Relaxed structures from a DFT study of P substituting for Ru at the coincidence interface of RuAl(110) with Si-terminated 3C-SiC(111)

They can include metastable forms and reference structures, such as a clean host or a free molecule. Learned potentials proposed many of the starting structures, and made any amorphous part.

A slab (Al78C80PRu77Si80, net moment 17.1 μB), relaxed in r2SCAN with the first 66 atoms held:
316
Lattice="-8.9482 8.4365 0 -5.9655 -12.6547 0 0 0 33.66" pbc="T T F"
Si -3.815 -3.89 14.043
Si -0.074 -0.059 14.044
Si -10.504 2.497 14.022
Si -5.266 -9.76 14.102
Si -7.515 -7.658 14.121
Si -4.512 -6.818 14.068
Si -9.772 -5.571 14.098
Si -6.78 -4.674 14.054
Si -11.979 -3.455 14.092
Si -9.026 -2.583 14.074
Si -6.049 -1.75 14.074
Si -3.044 -0.958 14.117
Si -11.249 -0.465 14.066
Si -8.294 0.38 14.081
Si -5.274 1.254 14.079
Si -2.323 2.077 14.072
Si -7.533 3.328 14.097
Si -4.564 4.195 14.066
Si -9.776 5.386 14.07
Si -6.815 6.277 14.053
C -4.012 -8.504 14.644
C -8.513 -4.281 14.636
C -10.742 -2.168 14.622
C -6.299 4.602 14.642
C -7.003 -9.369 14.675
C -9.242 -7.257 14.709
C -3.278 -5.556 14.661
C -11.516 -5.171 14.701
C -5.529 -3.414 14.696
C -2.553 -2.675 14.686
C -7.768 -1.312 14.749
C -4.812 -0.457 14.726
C -10.011 0.809 14.672
C -7.011 1.589 14.706
C -4.04 2.533 14.726
C -9.258 3.713 14.658
C -8.579 6.693 14.696
C -6.235 -6.356 14.803
C -13.73 -3.068 14.751
C -1.851 0.372 14.762
Ru -6.372 -0.106 16.366
Ru -6.388 -4.475 16.504
Ru -9.369 -4.341 16.546
Ru -3.488 -0.151 16.487
Ru -0.463 -0.214 16.475
Ru -9.481 -8.559 16.567
Ru -6.478 -8.618 16.611
Ru -12.351 -4.352 16.628
Ru -3.326 -4.41 16.563
Ru -9.439 -0.077 16.608
Al -11.008 1.851 16.601
Al -7.975 -6.51 16.725
Al -10.937 -6.439 16.668
Al -4.968 -2.362 16.663
Al -13.923 -2.303 16.742
Al -2.024 -2.256 16.685
Al -10.909 -2.214 16.676
Al -7.884 -2.237 16.699
Ru -12.575 -0.149 16.739
Al -7.847 1.945 16.654
Al -4.851 2.02 16.721
Ru -6.439 4.141 16.685
Al -7.944 6.161 16.658
Al -7.885 -10.7 16.758
Al -4.991 -6.472 16.762
Ru -9.382 3.953 16.754
P -7.298 -2.987 4.778
Si -5.334 -9.695 6.488
Si -7.572 -7.604 6.483
Si -4.577 -6.752 6.473
Si -6.849 -4.524 6.524
Si -8.871 -2.597 6.497
Si -6.169 -1.816 6.517
Si -3.095 -0.878 6.483
Si -11.279 -0.41 6.473
Si -0.128 -0.043 6.499
Si -5.335 1.239 6.484
Si -2.346 2.089 6.5
Si -10.543 2.514 6.505
Si -7.565 3.347 6.509
Si -4.581 4.191 6.511
Si -9.809 5.454 6.51
Si -6.835 6.284 6.512
Si -9.761 -5.502 6.561
Si -3.851 -3.81 6.553
Si -8.299 0.383 6.553
Si -12.014 -3.392 6.81
C -6.33 -6.297 7.028
C -10.717 -2.143 6.977
C -4.866 -0.496 7.028
C -7.059 -9.298 7.114
C -4.071 -8.459 7.099
C -9.296 -7.206 7.137
C -3.329 -5.512 7.118
C -11.531 -5.097 7.106
C -13.763 -2.978 7.068
C -2.586 -2.556 7.131
C -1.847 0.392 7.12
C -10.038 0.818 7.126
C -7.055 1.658 7.126
C -4.078 2.493 7.122
C -9.295 3.767 7.125
C -6.313 4.609 7.129
C -8.555 6.718 7.13
C -5.543 -3.407 7.243
C -7.805 -1.271 7.244
C -8.56 -4.264 7.252
Si -7.055 -9.305 9.016
Si -4.069 -8.463 9.006
Si -9.285 -7.209 9.039
Si -6.312 -6.342 8.993
Si -3.327 -5.52 9.02
Si -13.77 -2.984 9.037
Si -2.583 -2.564 9.031
Si -10.754 -2.143 9.032
Si -4.831 -0.471 8.993
Si -1.841 0.383 9.02
Si -10.037 0.813 9.026
Si -7.048 1.654 9.029
Si -4.07 2.495 9.025
Si -9.293 3.757 9.024
Si -6.312 4.602 9.029
Si -8.555 6.707 9.035
Si -11.528 -5.099 9.066
Si -8.543 -4.261 9.101
Si -5.547 -3.41 9.09
Si -7.792 -1.288 9.091
C -6.552 -11.004 9.631
C -5.803 -8.046 9.622
C -11.026 -6.789 9.647
C -13.27 -4.679 9.642
C -2.078 -4.26 9.638
C -12.503 -1.73 9.612
C -3.575 0.791 9.631
C -11.773 1.223 9.634
C -8.783 2.065 9.642
C -5.8 2.914 9.645
C -8.044 5.016 9.648
C -8.781 -8.902 9.654
C -8.036 -5.958 9.673
C -5.056 -5.115 9.654
C -10.284 -3.833 9.675
C -7.289 -2.992 9.696
C -4.306 -2.137 9.669
C -1.336 -1.304 9.655
C -9.535 -0.881 9.652
C -6.536 -0.03 9.67
Si -6.544 -11.003 11.543
Si -5.791 -8.061 11.548
Si -5.05 -5.12 11.541
Si -13.265 -4.682 11.55
Si -2.076 -4.268 11.534
Si -12.499 -1.734 11.546
Si -3.565 0.796 11.55
Si -11.765 1.211 11.534
Si -8.776 2.057 11.542
Si -5.795 2.918 11.545
Si -8.044 5.003 11.55
Si -8.777 -8.893 11.56
Si -11.027 -6.792 11.554
Si -8.027 -5.963 11.569
Si -10.277 -3.838 11.583
Si -7.284 -2.996 11.575
Si -4.306 -2.148 11.56
Si -1.334 -1.318 11.557
Si -9.532 -0.886 11.554
Si -6.535 -0.03 11.566
C -3.812 -3.849 12.145
C -11.256 -0.473 12.146
C -10.516 2.471 12.134
C -5.282 -9.767 12.158
C -7.512 -7.641 12.196
C -4.548 -6.802 12.165
C -9.772 -5.543 12.182
C -6.776 -4.7 12.168
C -12.018 -3.434 12.173
C -9.012 -2.575 12.175
C -6.036 -1.727 12.185
C -3.065 -0.894 12.202
C -0.092 -0.043 12.158
C -8.275 0.366 12.166
C -5.282 1.233 12.18
C -2.312 2.056 12.165
C -7.526 3.308 12.169
C -4.548 4.178 12.153
C -9.775 5.425 12.159
C -6.808 6.28 12.153
Ru -6.447 -10.721 18.745
Al -7.956 -8.584 18.706
Ru -12.399 -6.482 18.741
Ru -3.46 -6.506 18.741
Ru -9.441 -6.446 18.729
Al -13.895 -4.379 18.739
Al -7.912 -4.36 18.68
Al -4.937 -4.379 18.681
Ru -9.407 -2.262 18.697
Ru -6.423 -2.258 18.67
Ru -12.41 -2.236 18.724
Ru -3.476 -2.239 18.698
Al -10.87 -0.157 18.745
Al -4.963 -0.154 18.697
Al -1.944 -0.174 18.728
Al -7.913 -0.147 18.705
Ru -3.438 1.927 18.743
Ru -9.437 1.998 18.668
Ru -6.419 1.952 18.693
Al -4.902 4.068 18.75
Ru -9.422 6.146 18.675
Al -5.023 -8.594 18.825
Ru -6.465 -6.477 18.764
Al -10.939 -4.347 18.759
Al -10.99 4.077 18.791
Al -7.885 4.071 18.832
Ru -9.41 -8.591 20.839
Al -10.914 -6.477 20.849
Ru -12.412 -4.374 20.849
Ru -9.415 -4.358 20.836
Ru -6.44 -4.361 20.817
Ru -3.487 -4.369 20.845
Al -13.903 -2.259 20.845
Al -10.91 -2.255 20.822
Al -7.916 -2.255 20.822
Al -4.965 -2.256 20.832
Al -1.967 -2.267 20.814
Ru -6.439 -0.15 20.817
Ru -3.461 -0.162 20.835
Ru -0.47 -0.166 20.831
Ru -9.41 -0.143 20.828
Al -4.946 1.95 20.844
Al -10.907 1.96 20.83
Al -7.932 1.96 20.815
Ru -9.433 4.064 20.847
Al -7.928 6.162 20.83
Al -7.928 -10.716 20.86
Ru -6.475 -8.591 20.872
Al -7.947 -6.468 20.857
Al -4.959 -6.485 20.856
Ru -12.401 -0.147 20.852
Ru -6.416 4.054 20.862
Al -4.952 -8.586 22.948
Al -13.902 -4.374 22.946
Al -10.911 -4.37 22.942
Al -7.922 -4.363 22.95
Ru -12.407 -2.262 22.947
Ru -9.425 -2.258 22.934
Ru -3.455 -2.265 22.936
Al -7.92 -0.154 22.946
Al -4.956 -0.159 22.948
Al -1.965 -0.155 22.94
Al -10.911 -0.147 22.939
Ru -9.417 1.956 22.944
Al -10.918 4.06 22.942
Al -7.93 4.062 22.941
Ru -9.424 6.171 22.944
Ru -6.437 -10.701 22.966
Al -7.945 -8.59 22.971
Ru -12.409 -6.48 22.959
Ru -9.425 -6.476 22.964
Ru -6.448 -6.481 22.964
Ru -3.46 -6.477 22.951
Al -4.971 -4.367 22.958
Ru -6.443 -2.258 22.978
Ru -6.438 1.957 22.952
Ru -3.461 1.953 22.961
Al -4.936 4.067 22.956
Ru -6.435 -8.587 25.044
Ru -12.41 -4.372 25.036
Ru -9.427 -4.37 25.038
Ru -3.455 -4.365 25.032
Al -10.916 -2.265 25.04
Al -7.954 -2.263 25.042
Al -4.928 -2.261 25.042
Al -1.964 -2.259 25.038
Ru -12.405 -0.152 25.039
Ru -9.425 -0.159 25.029
Ru -3.455 -0.154 25.036
Ru -0.473 -0.151 25.038
Al -10.913 1.957 25.047
Ru -9.423 4.065 25.038
Ru -6.448 4.064 25.035
Al -7.929 -10.695 25.069
Ru -9.427 -8.59 25.06
Al -10.92 -6.483 25.067
Al -7.943 -6.485 25.074
Al -4.939 -6.481 25.06
Ru -6.444 -4.36 25.106
Al -13.891 -2.26 25.066
Ru -6.44 -0.163 25.099
Al -7.942 1.957 25.055
Al -4.942 1.96 25.067
Al -7.939 6.174 25.062
Al -7.907 -8.577 27.14
Al -4.939 -8.588 27.127
Al -13.897 -4.37 27.121
Al -10.928 -4.409 27.119
Al -8.003 -4.437 27.118
Al -4.884 -4.408 27.111
Ru -9.453 -2.273 27.124
Ru -3.427 -2.253 27.123
Al -10.913 -0.144 27.116
Al -7.996 -0.12 27.108
Al -4.883 -0.094 27.114
Al -1.955 -0.115 27.12
Ru -6.456 1.931 27.146
Al -10.913 4.055 27.116
Al -7.94 4.063 27.122
Al -4.98 4.05 27.137
Ru -9.441 6.179 27.149
Ru -6.421 -10.688 27.16
Ru -12.429 -6.491 27.157
Ru -9.449 -6.516 27.167
Ru -6.427 -6.459 27.152
Ru -3.441 -6.494 27.154
Ru -12.387 -2.266 27.15
Ru -9.437 1.968 27.153
Ru -3.438 1.989 27.166

A slab (Al78C80PRu77Si80, net moment 20.6 μB), relaxed in r2SCAN with the first 66 atoms held:
316
Lattice="-8.9482 8.4365 0 -5.9655 -12.6547 0 0 0 33.66" pbc="T T F"
Si -3.815 -3.89 14.043
Si -0.074 -0.059 14.044
Si -10.504 2.497 14.022
Si -5.266 -9.76 14.102
Si -7.515 -7.658 14.121
Si -4.512 -6.818 14.068
Si -9.772 -5.571 14.098
Si -6.78 -4.674 14.054
Si -11.979 -3.455 14.092
Si -9.026 -2.583 14.074
Si -6.049 -1.75 14.074
Si -3.044 -0.958 14.117
Si -11.249 -0.465 14.066
Si -8.294 0.38 14.081
Si -5.274 1.254 14.079
Si -2.323 2.077 14.072
Si -7.533 3.328 14.097
Si -4.564 4.195 14.066
Si -9.776 5.386 14.07
Si -6.815 6.277 14.053
C -4.012 -8.504 14.644
C -8.513 -4.281 14.636
C -10.742 -2.168 14.622
C -6.299 4.602 14.642
C -7.003 -9.369 14.675
C -9.242 -7.257 14.709
C -3.278 -5.556 14.661
C -11.516 -5.171 14.701
C -5.529 -3.414 14.696
C -2.553 -2.675 14.686
C -7.768 -1.312 14.749
C -4.812 -0.457 14.726
C -10.011 0.809 14.672
C -7.011 1.589 14.706
C -4.04 2.533 14.726
C -9.258 3.713 14.658
C -8.579 6.693 14.696
C -6.235 -6.356 14.803
C -13.73 -3.068 14.751
C -1.851 0.372 14.762
Ru -6.372 -0.106 16.366
Ru -6.388 -4.475 16.504
Ru -9.369 -4.341 16.546
Ru -3.488 -0.151 16.487
Ru -0.463 -0.214 16.475
Ru -9.481 -8.559 16.567
Ru -6.478 -8.618 16.611
Ru -12.351 -4.352 16.628
Ru -3.326 -4.41 16.563
Ru -9.439 -0.077 16.608
Al -11.008 1.851 16.601
Al -7.975 -6.51 16.725
Al -10.937 -6.439 16.668
Al -4.968 -2.362 16.663
Al -13.923 -2.303 16.742
Al -2.024 -2.256 16.685
Al -10.909 -2.214 16.676
Al -7.884 -2.237 16.699
Ru -12.575 -0.149 16.739
Al -7.847 1.945 16.654
Al -4.851 2.02 16.721
Ru -6.439 4.141 16.685
Al -7.944 6.161 16.658
Al -7.885 -10.7 16.758
Al -4.991 -6.472 16.762
Ru -9.382 3.953 16.754
Si -5.339 -9.698 6.505
Si -7.563 -7.614 6.516
Si -4.584 -6.766 6.507
Si -9.772 -5.515 6.517
Si -6.808 -4.664 6.516
Si -3.834 -3.817 6.506
Si -9.021 -2.558 6.513
Si -6.063 -1.708 6.511
Si -3.092 -0.867 6.513
Si -11.297 -0.417 6.504
Si -0.132 -0.043 6.512
Si -8.303 0.4 6.507
Si -5.321 1.244 6.514
Si -2.345 2.087 6.516
Si -10.546 2.509 6.502
Si -7.563 3.347 6.508
Si -4.578 4.192 6.516
Si -9.808 5.454 6.509
Si -6.838 6.282 6.512
Si -12.039 -3.395 6.847
C -7.061 -9.308 7.135
C -4.078 -8.465 7.125
C -9.296 -7.202 7.139
C -6.314 -6.358 7.133
C -3.33 -5.513 7.117
C -11.532 -5.1 7.099
C -8.545 -4.248 7.138
C -5.564 -3.402 7.128
C -13.78 -2.98 7.09
C -2.586 -2.559 7.127
C -10.779 -2.133 7.092
C -7.797 -1.292 7.132
C -4.819 -0.448 7.133
C -1.842 0.394 7.137
C -10.039 0.814 7.122
C -7.056 1.657 7.125
C -4.073 2.503 7.138
C -9.296 3.764 7.121
C -6.312 4.609 7.13
C -8.556 6.716 7.133
Si -7.054 -9.308 9.035
Si -4.073 -8.467 9.031
Si -9.286 -7.206 9.04
Si -6.306 -6.364 9.034
Si -3.326 -5.519 9.017
Si -8.535 -4.254 9.042
Si -5.557 -3.408 9.027
Si -2.584 -2.567 9.027
Si -7.787 -1.298 9.031
Si -4.814 -0.453 9.033
Si -1.84 0.385 9.037
Si -10.036 0.813 9.023
Si -7.051 1.653 9.026
Si -4.067 2.498 9.039
Si -9.293 3.756 9.022
Si -6.313 4.6 9.03
Si -8.556 6.705 9.037
Si -11.527 -5.102 9.063
Si -13.775 -2.983 9.058
Si -10.773 -2.138 9.061
C -6.554 -11.006 9.648
C -11.027 -6.79 9.648
C -5.057 -5.104 9.64
C -13.269 -4.681 9.646
C -2.077 -4.261 9.637
C -12.514 -1.73 9.645
C -9.524 -0.883 9.638
C -11.771 1.224 9.636
C -8.784 2.065 9.641
C -5.802 2.912 9.648
C -8.044 5.014 9.648
C -8.781 -8.896 9.663
C -5.802 -8.059 9.658
C -8.041 -5.947 9.661
C -10.274 -3.838 9.659
C -7.288 -2.992 9.653
C -4.313 -2.146 9.653
C -1.337 -1.307 9.658
C -6.544 -0.036 9.657
C -3.565 0.803 9.663
Si -5.049 -5.112 11.534
Si -2.075 -4.268 11.533
Si -9.524 -0.886 11.546
Si -11.764 1.212 11.536
Si -8.777 2.058 11.541
Si -5.798 2.916 11.547
Si -6.544 -11.003 11.556
Si -8.778 -8.89 11.567
Si -5.79 -8.066 11.566
Si -11.028 -6.793 11.555
Si -8.032 -5.955 11.563
Si -13.264 -4.684 11.552
Si -10.27 -3.842 11.575
Si -7.284 -2.996 11.551
Si -4.31 -2.155 11.552
Si -12.502 -1.735 11.56
Si -1.335 -1.32 11.558
Si -6.543 -0.034 11.559
Si -3.561 0.801 11.564
Si -8.044 5.002 11.55
C -3.81 -3.849 12.146
C -11.251 -0.473 12.144
C -10.515 2.471 12.134
C -5.283 -9.769 12.176
C -7.514 -7.635 12.196
C -4.548 -6.798 12.164
C -9.773 -5.543 12.182
C -6.777 -4.695 12.16
C -12.014 -3.436 12.172
C -9.008 -2.576 12.165
C -6.039 -1.73 12.176
C -3.068 -0.897 12.2
C -0.092 -0.046 12.161
C -8.276 0.367 12.166
C -5.286 1.23 12.178
C -2.311 2.06 12.175
C -7.527 3.307 12.17
C -4.55 4.178 12.154
C -9.775 5.424 12.16
C -6.808 6.278 12.154
Ru -6.447 -10.722 18.748
Al -7.957 -8.585 18.709
Ru -12.399 -6.48 18.744
Ru -3.459 -6.506 18.74
Ru -9.442 -6.446 18.73
Al -13.895 -4.378 18.743
Al -7.914 -4.361 18.676
Al -4.937 -4.379 18.678
Ru -9.409 -2.262 18.694
Ru -6.423 -2.257 18.666
Ru -12.412 -2.237 18.724
Ru -3.474 -2.238 18.695
Al -10.872 -0.156 18.744
Al -4.963 -0.153 18.694
Al -1.942 -0.173 18.729
Al -7.913 -0.146 18.702
Ru -3.436 1.927 18.744
Ru -9.437 1.999 18.667
Ru -6.418 1.956 18.693
Ru -9.42 6.147 18.676
Al -5.021 -8.595 18.827
Ru -6.465 -6.48 18.764
Al -10.941 -4.348 18.761
Al -10.988 4.077 18.791
Al -7.886 4.073 18.833
Al -4.901 4.069 18.752
Ru -9.41 -8.591 20.844
Ru -9.416 -4.362 20.835
Ru -6.441 -4.367 20.808
Ru -3.485 -4.371 20.84
Al -10.921 -2.256 20.815
Al -7.92 -2.254 20.807
Al -4.96 -2.256 20.816
Al -1.956 -2.265 20.806
Ru -3.459 -0.159 20.834
Ru -0.469 -0.163 20.839
Ru -9.412 -0.141 20.823
Ru -6.437 -0.145 20.809
Al -10.907 1.961 20.831
Al -7.932 1.964 20.813
Al -4.945 1.955 20.845
Ru -9.432 4.067 20.85
Al -7.935 6.164 20.842
Al -7.928 -10.714 20.868
Ru -6.471 -8.598 20.872
Al -10.914 -6.478 20.857
Al -7.948 -6.474 20.857
Al -4.959 -6.488 20.854
Ru -12.413 -4.377 20.857
Al -13.894 -2.26 20.857
Ru -12.401 -0.149 20.855
Ru -6.419 4.061 20.863
Ru -3.464 -6.479 22.948
Al -7.92 -4.369 22.941
Al -4.969 -4.37 22.946
Ru -9.447 -2.26 22.91
Ru -6.442 -2.258 22.934
Ru -3.432 -2.262 22.911
Al -7.921 -0.152 22.934
Al -4.959 -0.152 22.941
Al -10.908 -0.143 22.942
Ru -9.412 1.957 22.94
Al -10.92 4.056 22.945
Al -7.935 4.064 22.947
Ru -6.429 -10.702 22.976
Al -7.936 -8.591 22.973
Al -4.947 -8.587 22.954
Ru -12.417 -6.478 22.97
Ru -9.422 -6.481 22.97
Ru -6.446 -6.473 22.97
Al -13.902 -4.374 22.962
Al -10.907 -4.378 22.952
Ru -12.395 -2.264 22.974
Al -1.969 -0.145 22.951
Ru -6.441 1.949 22.959
Ru -3.463 1.959 22.967
Al -4.944 4.068 22.959
Ru -9.436 6.174 22.971
Al -8 -2.263 24.924
Al -4.882 -2.26 24.923
Ru -12.396 -4.372 25.046
Ru -9.396 -4.381 25.049
Ru -3.474 -4.375 25.041
Ru -12.389 -0.158 25.047
Ru -9.406 -0.148 25.04
Ru -3.484 -0.142 25.048
Ru -0.487 -0.15 25.049
Al -10.912 1.957 25.015
Ru -9.438 4.072 25.046
Ru -6.456 4.082 25.042
Al -7.934 -10.698 25.073
Ru -9.427 -8.589 25.052
Ru -6.426 -8.603 25.051
Al -10.914 -6.478 25.073
Al -7.911 -6.488 25.078
Al -4.954 -6.487 25.058
Ru -6.435 -4.302 25.112
Al -13.876 -2.271 25.096
Al -10.869 -2.271 25.096
Al -2.01 -2.252 25.095
Ru -6.448 -0.22 25.107
Al -7.927 1.964 25.054
Al -4.974 1.964 25.072
Al -7.954 6.186 25.093
P -6.441 -2.264 26.962
Al -7.914 -8.599 27.142
Al -4.908 -8.647 27.147
Ru -3.386 -6.545 27.133
Al -7.943 -4.536 27.143
Al -4.895 -4.53 27.138
Al -13.897 -4.37 27.135
Al -10.855 -4.365 27.132
Al -2.033 -4.295 27.129
Al -10.846 -0.228 27.129
Al -2.027 -0.158 27.133
Al -7.985 0.003 27.136
Al -4.942 0.009 27.14
Ru -9.492 2.021 27.132
Al -7.971 4.123 27.142
Al -4.972 4.074 27.138
Ru -6.439 -10.717 27.163
Ru -12.409 -6.46 27.16
Ru -9.441 -6.529 27.167
Ru -6.404 -6.544 27.172
Ru -12.338 -2.293 27.172
Ru -9.177 -2.275 27.165
Ru -3.704 -2.25 27.164
Ru -6.479 2.017 27.166
Ru -3.444 2.003 27.166
Ru -9.491 6.206 27.171
